Relaxed structures: I41/amd Mg2NF(101) on Cm AlGa3N4(010) [wurtzite (11-20)]

5 cells of Mg2NF(101) on 2 of AlGa3N4(010), with [10-1] along [001]; the film is strained by +1.2% and −1.1% in the plane and +0.4% along its normal. The learned potential PET-MAD placed the film on the substrate, for up to three pairs of terminations. DFT then relaxed up to 6 Å on each side of the interface, with the rest of the substrate held and the rest of the film rigid, and the same atoms of each slab alone.

The interface (24 Al, 50 F, 72 Ga, 100 Mg and 146 N atoms), relaxed in r2SCAN+rVV10:
392
Lattice="-10.9508 0 0 -5.4764 -10.2742 0 0 0 50.4" pbc="T T F"
N -15.55 -9.629 6.54
N -10.075 -9.629 6.54
N -13.671 -7.058 6.649
N -8.196 -7.058 6.649
N -10.048 -4.421 6.583
N -4.573 -4.421 6.583
N -8.239 -1.91 6.596
N -2.764 -1.91 6.596
Ga -9.869 -7.825 6.805
Ga -4.394 -7.825 6.805
Ga -8.414 -5.245 6.79
Ga -2.938 -5.245 6.79
Al -9.859 -2.663 6.824
Al -4.383 -2.663 6.824
Ga -8.394 -0.103 6.793
Ga -2.919 -0.103 6.793
Ga -10.977 -10.272 8.109
Ga -5.502 -10.272 8.109
N -12.781 -9.584 8.149
N -7.306 -9.584 8.149
Al -12.762 -7.685 8.141
Al -7.287 -7.685 8.141
Ga -10.965 -5.12 8.11
Ga -5.49 -5.12 8.11
Ga -7.282 -2.554 8.12
Ga -1.807 -2.554 8.12
N -10.992 -7.071 8.159
N -5.516 -7.071 8.159
N -12.778 -4.493 8.151
N -7.302 -4.493 8.151
N -10.915 -1.951 8.174
N -5.44 -1.951 8.174
N -15.528 -9.641 9.729
N -10.052 -9.641 9.729
N -13.644 -7.101 9.748
N -8.168 -7.101 9.748
N -10.043 -4.46 9.735
N -4.568 -4.46 9.735
N -8.238 -1.939 9.742
N -2.763 -1.939 9.742
Ga -13.69 -10.26 9.766
Ga -8.214 -10.26 9.766
Ga -10.033 -7.693 9.767
Ga -4.557 -7.693 9.767
Ga -8.221 -5.138 9.76
Ga -2.745 -5.138 9.76
Al -10.03 -2.558 9.766
Al -4.554 -2.558 9.766
N -12.769 -9.585 11.323
N -7.293 -9.585 11.323
Al -12.774 -7.687 11.323
Al -7.298 -7.687 11.323
N -10.986 -7.069 11.323
N -5.511 -7.069 11.323
Ga -10.942 -5.117 11.323
Ga -5.466 -5.117 11.323
N -12.775 -4.5 11.323
N -7.3 -4.5 11.323
Ga -7.299 -2.556 11.323
Ga -1.824 -2.556 11.323
N -10.91 -1.962 11.323
N -5.435 -1.962 11.323
Ga -5.476 -0.001 11.323
Ga 0 -0.001 11.323
Ga -13.68 -10.254 12.904
Ga -8.204 -10.254 12.904
N -15.513 -9.637 12.904
N -10.038 -9.637 12.904
Ga -10.037 -7.693 12.904
Ga -4.562 -7.693 12.904
N -13.648 -7.099 12.904
N -8.173 -7.099 12.904
Ga -8.214 -5.138 12.904
Ga -2.738 -5.138 12.904
N -10.03 -4.448 12.904
N -4.555 -4.448 12.904
Al -10.036 -2.55 12.904
Al -4.56 -2.55 12.904
N -8.248 -1.932 12.904
N -2.773 -1.932 12.904
N -12.769 -9.585 14.485
N -7.293 -9.585 14.485
Al -12.774 -7.687 14.485
Al -7.298 -7.687 14.485
N -10.986 -7.069 14.485
N -5.511 -7.069 14.485
Ga -10.942 -5.117 14.485
Ga -5.466 -5.117 14.485
N -12.775 -4.5 14.485
N -7.3 -4.5 14.485
Ga -7.299 -2.556 14.485
Ga -1.824 -2.556 14.485
N -10.91 -1.962 14.485
N -5.435 -1.962 14.485
Ga -5.476 -0.001 14.485
Ga 0 -0.001 14.485
Ga -13.68 -10.254 16.065
Ga -8.204 -10.254 16.065
N -15.513 -9.637 16.065
N -10.038 -9.637 16.065
Ga -10.037 -7.693 16.065
Ga -4.562 -7.693 16.065
N -13.648 -7.099 16.065
N -8.173 -7.099 16.065
Ga -8.214 -5.138 16.065
Ga -2.738 -5.138 16.065
N -10.03 -4.448 16.065
N -4.555 -4.448 16.065
Al -10.036 -2.55 16.065
Al -4.56 -2.55 16.065
N -8.248 -1.932 16.065
N -2.773 -1.932 16.065
N -12.769 -9.585 17.646
N -7.293 -9.585 17.646
Al -12.774 -7.687 17.646
Al -7.298 -7.687 17.646
N -10.986 -7.069 17.646
N -5.511 -7.069 17.646
Ga -10.942 -5.117 17.646
Ga -5.466 -5.117 17.646
N -12.775 -4.5 17.646
N -7.3 -4.5 17.646
Ga -7.299 -2.556 17.646
Ga -1.824 -2.556 17.646
N -10.91 -1.962 17.646
N -5.435 -1.962 17.646
Ga -5.476 -0.001 17.646
Ga 0 -0.001 17.646
Ga -8.203 -10.253 19.235
Ga -13.678 -10.239 19.243
Ga -10.038 -7.714 19.208
Ga -4.568 -7.694 19.23
N -13.66 -7.095 19.209
N -8.182 -7.098 19.209
Ga -8.209 -5.14 19.226
Ga -2.755 -5.139 19.214
N -4.567 -4.454 19.241
N -10.019 -4.433 19.192
Al -4.562 -2.552 19.227
Al -10.033 -2.531 19.215
N -8.245 -1.919 19.215
N -2.775 -1.93 19.217
N -10.045 -9.655 19.26
N -15.519 -9.637 19.251
Ga -10.941 -5.122 20.719
N -12.768 -9.58 20.827
N -7.304 -9.595 20.829
Al -12.781 -7.683 20.775
Al -7.297 -7.693 20.771
N -10.985 -7.076 20.766
N -5.51 -7.079 20.804
Ga -5.485 -5.129 20.835
N -12.78 -4.5 20.788
N -7.314 -4.5 20.815
Ga -7.288 -2.554 20.758
Ga -1.819 -2.555 20.771
N -5.427 -1.975 20.81
N -10.923 -1.925 20.776
Ga -5.468 -10.238 20.873
Ga -5.477 -0.017 20.877
Ga -10.028 -7.778 22.33
N -13.669 -7.067 22.345
N -8.198 -7.131 22.333
N -10.006 -4.378 22.267
Al -10.023 -2.466 22.334
N -8.247 -1.864 22.342
Ga -4.581 -7.656 22.446
Ga -8.215 -5.165 22.423
Ga -2.81 -5.122 22.359
N -4.606 -4.472 22.445
Al -4.552 -2.581 22.408
N -2.763 -1.966 22.384
Ga -2.735 -0.021 22.423
Ga -13.654 -10.183 22.47
N -10.057 -9.706 22.52
N -15.51 -9.607 22.501
Ga -11.122 -5.155 23.544
Ga -7.158 -2.698 23.633
Al -7.224 -7.874 23.766
Al -12.655 -7.67 23.79
N -10.971 -6.995 23.788
Ga -1.627 -2.608 23.778
N -5.602 -7.049 23.934
N -12.795 -4.476 23.914
N -5.476 -2.04 23.928
N -10.835 -1.894 23.941
N -7.336 -9.729 24.027
N -12.718 -9.481 24.005
N -7.421 -4.478 24.032
Ga -5.571 -5.123 24.093
Ga -5.463 -10.159 24.184
Ga -5.529 -0.133 24.212
F -8.144 -7.499 25.179
F -9.969 -4.743 25.168
F -13.502 -7.038 25.309
Mg -9.767 -6.694 25.332
Mg -9.557 -2.779 25.345
F -2.693 -2.409 25.515
F -8.345 -1.187 25.639
Mg -13.864 -9.425 25.715
Mg -2.812 -4.904 25.656
Mg -2.836 -0.393 25.677
N -4.836 -4.853 25.923
N -15.888 -9.294 26.032
Mg -5.234 -7.076 25.998
Mg -5.174 -2.691 25.971
N -4.864 -0.373 26.126
Mg -10.811 -8.838 26.926
Mg -10.749 -0.847 26.934
N -10.555 -6.863 27.07
Mg -6.659 -4.859 27.057
Mg -10.809 -4.812 27.08
N -10.536 -2.808 27.057
Mg -6.797 -0.854 27.183
Mg -6.692 -8.877 27.294
N -6.908 -2.852 27.445
Mg -1.614 -2.745 27.443
N -12.786 -9.09 27.502
Mg -12.568 -6.929 27.486
N -6.885 -6.883 27.505
N -12.854 -4.84 27.513
N -1.806 -0.571 27.515
Mg -8.894 -6.875 28.25
F -3.81 -6.957 28.311
Mg -8.899 -2.835 28.256
F -3.833 -2.724 28.315
Mg -14.631 -8.977 28.442
Mg -3.8 -4.839 28.367
Mg -3.713 -0.686 28.386
F -9.186 -4.853 28.463
F -9.533 -0.653 28.532
F -9.628 -9.022 28.567
F -5.815 -8.972 29.205
F -5.763 -4.841 29.196
F -5.893 -0.74 29.211
Mg -6.49 -6.858 29.524
Mg -6.482 -2.813 29.494
Mg -12.117 -9.007 29.578
F -12.136 -6.918 29.587
Mg -12.236 -4.838 29.602
F -12.145 -2.768 29.583
Mg -1.186 -0.703 29.584
N -14.051 -8.982 30.44
N -8.534 -6.905 30.366
N -3.153 -4.843 30.432
N -8.532 -2.785 30.36
N -3.11 -0.701 30.423
Mg -8.966 -8.939 30.549
Mg -8.939 -4.845 30.501
Mg -3.389 -2.778 30.538
Mg -8.955 -0.75 30.548
Mg -14.333 -6.905 30.55
Mg -5.085 -8.953 31.205
Mg -10.56 -6.898 31.205
Mg -5.084 -4.843 31.205
Mg -10.559 -2.789 31.205
Mg -5.084 -0.734 31.205
N -10.922 -8.954 31.354
N -5.446 -6.899 31.354
N -10.921 -4.844 31.354
N -5.446 -2.789 31.354
N -10.921 -0.734 31.354
Mg -12.894 -8.952 32.171
Mg -7.419 -6.897 32.171
Mg -12.894 -4.843 32.171
Mg -7.418 -2.788 32.171
Mg -1.943 -0.733 32.171
F -7.797 -8.953 32.325
F -13.272 -6.898 32.325
F -7.797 -4.843 32.325
F -2.321 -2.789 32.325
F -7.797 -0.734 32.325
F -15.565 -8.953 33.272
F -10.089 -6.898 33.272
F -4.613 -4.844 33.272
F -10.089 -2.789 33.272
F -4.613 -0.734 33.272
Mg -10.46 -8.954 33.423
Mg -4.984 -6.899 33.423
Mg -10.459 -4.844 33.423
Mg -4.984 -2.789 33.423
Mg -10.459 -0.734 33.423
N -12.434 -8.954 34.241
N -6.958 -6.899 34.241
N -12.433 -4.845 34.241
N -6.958 -2.79 34.241
N -1.482 -0.735 34.241
Mg -7.319 -8.954 34.388
Mg -12.795 -6.899 34.388
Mg -7.319 -4.844 34.388
Mg -1.844 -2.789 34.388
Mg -7.319 -0.735 34.388
Mg -14.419 -8.953 35.057
Mg -8.943 -6.898 35.057
Mg -3.467 -4.843 35.057
Mg -8.943 -2.789 35.057
Mg -3.467 -0.734 35.057
N -9.305 -8.954 35.206
N -3.83 -6.899 35.206
N -9.305 -4.844 35.206
N -3.829 -2.789 35.206
N -9.304 -0.734 35.206
Mg -11.278 -8.952 36.023
Mg -5.802 -6.897 36.023
Mg -11.277 -4.843 36.023
Mg -5.802 -2.788 36.023
Mg -11.277 -0.733 36.023
F -6.181 -8.953 36.177
F -11.656 -6.898 36.177
F -6.18 -4.843 36.177
F -11.655 -2.789 36.177
F -6.18 -0.734 36.177
F -13.948 -8.953 37.124
F -8.472 -6.898 37.124
F -2.997 -4.844 37.124
F -8.472 -2.789 37.124
F -2.996 -0.734 37.124
Mg -8.843 -8.954 37.275
Mg -14.318 -6.899 37.275
Mg -8.843 -4.844 37.275
Mg -3.367 -2.789 37.275
Mg -8.842 -0.734 37.275
N -10.817 -8.954 38.093
N -5.341 -6.899 38.093
N -10.817 -4.845 38.093
N -5.341 -2.79 38.093
N -10.816 -0.735 38.093
Mg -5.703 -8.954 38.24
Mg -11.178 -6.899 38.24
Mg -5.702 -4.844 38.24
Mg -11.178 -2.789 38.24
Mg -5.702 -0.735 38.24
Mg -12.809 -8.954 38.892
Mg -7.333 -6.899 38.892
Mg -12.809 -4.844 38.892
Mg -7.333 -2.789 38.892
Mg -1.857 -0.734 38.892
N -7.695 -8.954 39.044
N -13.17 -6.899 39.044
N -7.694 -4.844 39.044
N -2.219 -2.789 39.044
N -7.694 -0.734 39.044
Mg -9.666 -8.953 39.901
Mg -4.19 -6.898 39.901
Mg -9.666 -4.843 39.901
Mg -4.19 -2.788 39.901
Mg -9.665 -0.733 39.901
F -15.487 -8.953 40.033
F -10.011 -6.898 40.033
F -4.535 -4.843 40.033
F -10.011 -2.788 40.033
F -4.535 -0.733 40.033
F -12.263 -8.954 40.912
F -6.787 -6.899 40.912
F -12.263 -4.844 40.912
F -6.787 -2.789 40.912
F -1.311 -0.734 40.912
Mg -7.177 -8.955 41.067
Mg -12.653 -6.9 41.067
Mg -7.177 -4.845 41.067
Mg -1.701 -2.79 41.067
Mg -7.177 -0.736 41.067
N -9.151 -8.955 42
N -14.626 -6.9 42
N -9.151 -4.845 42
N -3.675 -2.79 42
N -9.15 -0.735 42
Mg -14.999 -8.954 42.23
Mg -9.523 -6.899 42.23
Mg -4.047 -4.844 42.23
Mg -9.523 -2.789 42.23
Mg -4.047 -0.735 42.23
Mg -11.205 -8.954 42.752
N -6.03 -8.954 42.841
N -11.505 -6.899 42.841
Mg -5.73 -6.899 42.752
Mg -11.205 -4.844 42.752
N -6.029 -4.844 42.841
N -11.504 -2.789 42.841
Mg -5.729 -2.789 42.752
Mg -11.204 -0.734 42.752
N -6.029 -0.735 42.841
Mg -7.862 -8.953 43.623
Mg -13.338 -6.898 43.623
Mg -7.862 -4.843 43.623
Mg -2.386 -2.788 43.623
Mg -7.862 -0.733 43.623
F -13.599 -8.952 43.927
F -8.123 -6.897 43.927
F -2.648 -4.842 43.927
F -8.123 -2.788 43.927
F -2.648 -0.733 43.927

The strained slab of I41/amd Mg2NF(101) alone (50 F, 100 Mg and 50 N atoms), relaxed in r2SCAN+rVV10:
200
Lattice="-10.9508 0 0 -5.4764 -10.2742 0 0 0 32" pbc="T T F"
F -8.105 -8.947 6.76
F -13.58 -6.892 6.76
F -8.104 -4.837 6.76
F -2.63 -2.782 6.76
F -8.105 -0.727 6.76
Mg -13.87 -8.947 7.096
Mg -8.394 -6.892 7.096
Mg -2.918 -4.837 7.096
Mg -8.394 -2.781 7.096
Mg -2.918 -0.728 7.096
N -15.713 -8.947 7.861
N -10.238 -6.892 7.861
N -4.762 -4.837 7.861
N -10.237 -2.782 7.861
N -4.762 -0.727 7.861
Mg -10.547 -8.947 7.968
Mg -5.072 -6.892 7.968
Mg -10.547 -4.837 7.968
Mg -5.071 -2.782 7.968
Mg -10.547 -0.727 7.968
Mg -6.747 -8.947 8.482
Mg -12.222 -6.892 8.482
Mg -6.747 -4.837 8.48
Mg -12.222 -2.782 8.485
Mg -6.746 -0.727 8.483
N -12.594 -8.947 8.722
N -7.118 -6.892 8.722
N -12.593 -4.837 8.722
N -7.118 -2.782 8.722
N -1.642 -0.727 8.722
Mg -14.576 -8.946 9.65
Mg -9.1 -6.891 9.65
Mg -9.099 -2.782 9.65
Mg -3.625 -4.837 9.65
Mg -3.624 -0.727 9.65
F -9.503 -8.946 9.799
F -4.028 -6.891 9.799
F -9.502 -4.837 9.799
F -4.026 -2.782 9.799
F -9.501 -0.727 9.799
F -6.225 -8.946 10.666
F -11.7 -6.892 10.666
F -6.225 -4.837 10.666
F -11.701 -2.782 10.665
F -6.225 -0.727 10.665
Mg -12.074 -8.946 10.816
Mg -6.598 -6.891 10.816
Mg -12.074 -4.837 10.816
Mg -6.598 -2.782 10.816
Mg -1.122 -0.726 10.816
N -14.047 -8.946 11.67
N -8.571 -6.891 11.67
N -3.096 -4.836 11.67
N -8.571 -2.781 11.67
N -3.096 -0.727 11.67
Mg -8.937 -8.946 11.83
Mg -14.413 -6.891 11.83
Mg -8.937 -4.836 11.83
Mg -3.461 -2.781 11.83
Mg -8.936 -0.727 11.83
Mg -5.092 -8.946 12.481
Mg -10.567 -6.891 12.481
Mg -5.091 -4.836 12.481
Mg -10.566 -2.781 12.481
Mg -5.091 -0.727 12.481
N -10.929 -8.946 12.63
N -5.453 -6.891 12.63
N -10.928 -4.837 12.63
N -5.453 -2.782 12.63
N -10.928 -0.727 12.63
Mg -12.901 -8.945 13.447
Mg -7.426 -6.89 13.447
Mg -12.901 -4.835 13.447
Mg -7.425 -2.78 13.447
Mg -1.95 -0.726 13.447
F -7.804 -8.946 13.601
F -13.279 -6.891 13.601
F -7.804 -4.836 13.601
F -2.328 -2.781 13.601
F -7.803 -0.726 13.601
F -15.572 -8.946 14.548
F -10.096 -6.891 14.548
F -4.62 -4.836 14.548
F -10.096 -2.781 14.548
F -4.62 -0.727 14.548
Mg -10.467 -8.946 14.699
Mg -4.991 -6.892 14.699
Mg -10.466 -4.837 14.699
Mg -4.991 -2.782 14.699
Mg -10.466 -0.727 14.699
N -12.441 -8.947 15.517
N -6.965 -6.892 15.517
N -12.44 -4.837 15.517
N -6.965 -2.783 15.517
N -1.489 -0.728 15.517
Mg -7.327 -8.947 15.664
Mg -12.802 -6.892 15.664
Mg -7.326 -4.837 15.664
Mg -1.851 -2.782 15.664
Mg -7.326 -0.727 15.664
Mg -14.426 -8.946 16.333
Mg -8.95 -6.891 16.333
Mg -3.475 -4.836 16.333
Mg -8.95 -2.781 16.333
Mg -3.474 -0.727 16.333
N -9.312 -8.946 16.482
N -3.837 -6.891 16.482
N -9.312 -4.837 16.482
N -3.836 -2.782 16.482
N -9.311 -0.727 16.482
Mg -11.285 -8.945 17.299
Mg -5.809 -6.89 17.299
Mg -11.284 -4.835 17.299
Mg -5.809 -2.78 17.299
Mg -11.284 -0.726 17.299
F -6.188 -8.946 17.453
F -11.663 -6.891 17.453
F -6.187 -4.836 17.453
F -11.662 -2.781 17.453
F -6.187 -0.726 17.453
F -13.955 -8.946 18.4
F -8.479 -6.891 18.4
F -3.004 -4.836 18.4
F -8.479 -2.781 18.4
F -3.003 -0.727 18.4
Mg -8.85 -8.946 18.551
Mg -14.325 -6.892 18.551
Mg -8.85 -4.837 18.551
Mg -3.374 -2.782 18.551
Mg -8.849 -0.727 18.551
N -10.824 -8.947 19.369
N -5.348 -6.892 19.369
N -10.824 -4.837 19.369
N -5.348 -2.783 19.369
N -10.823 -0.728 19.369
Mg -5.71 -8.947 19.516
Mg -11.185 -6.892 19.516
Mg -5.709 -4.837 19.516
Mg -11.185 -2.782 19.516
Mg -5.709 -0.727 19.516
Mg -12.816 -8.946 20.168
Mg -7.34 -6.891 20.168
Mg -12.816 -4.837 20.168
Mg -7.34 -2.782 20.168
Mg -1.864 -0.727 20.168
N -7.702 -8.946 20.32
N -13.177 -6.891 20.32
N -7.701 -4.837 20.32
N -2.226 -2.782 20.32
N -7.701 -0.727 20.32
Mg -9.673 -8.945 21.177
Mg -4.197 -6.891 21.177
Mg -9.673 -4.836 21.177
Mg -4.197 -2.781 21.177
Mg -9.672 -0.726 21.177
F -15.494 -8.945 21.309
F -10.018 -6.89 21.309
F -4.543 -4.835 21.309
F -10.018 -2.781 21.309
F -4.542 -0.726 21.309
F -12.27 -8.947 22.189
F -6.794 -6.892 22.189
F -12.27 -4.837 22.189
F -6.794 -2.782 22.189
F -1.318 -0.727 22.189
Mg -7.184 -8.947 22.343
Mg -12.66 -6.893 22.343
Mg -7.184 -4.838 22.343
Mg -1.708 -2.783 22.343
Mg -7.184 -0.728 22.343
N -9.158 -8.947 23.276
N -3.682 -6.893 23.276
N -9.158 -4.838 23.276
N -3.682 -2.783 23.276
N -9.157 -0.728 23.276
Mg -15.006 -8.947 23.507
Mg -9.53 -6.892 23.507
Mg -4.054 -4.837 23.507
Mg -9.53 -2.782 23.507
Mg -4.054 -0.727 23.507
Mg -11.212 -8.946 24.028
Mg -5.737 -6.891 24.028
Mg -11.212 -4.837 24.028
Mg -5.736 -2.782 24.028
Mg -11.211 -0.727 24.028
N -6.037 -8.947 24.117
N -11.512 -6.892 24.117
N -6.036 -4.837 24.117
N -11.511 -2.782 24.117
N -6.036 -0.727 24.117
Mg -7.869 -8.945 24.899
Mg -13.345 -6.891 24.899
Mg -7.869 -4.836 24.899
Mg -2.393 -2.781 24.899
Mg -7.869 -0.726 24.899
F -13.606 -8.945 25.203
F -8.131 -6.89 25.203
F -2.655 -4.835 25.203
F -8.13 -2.78 25.203
F -2.655 -0.725 25.203
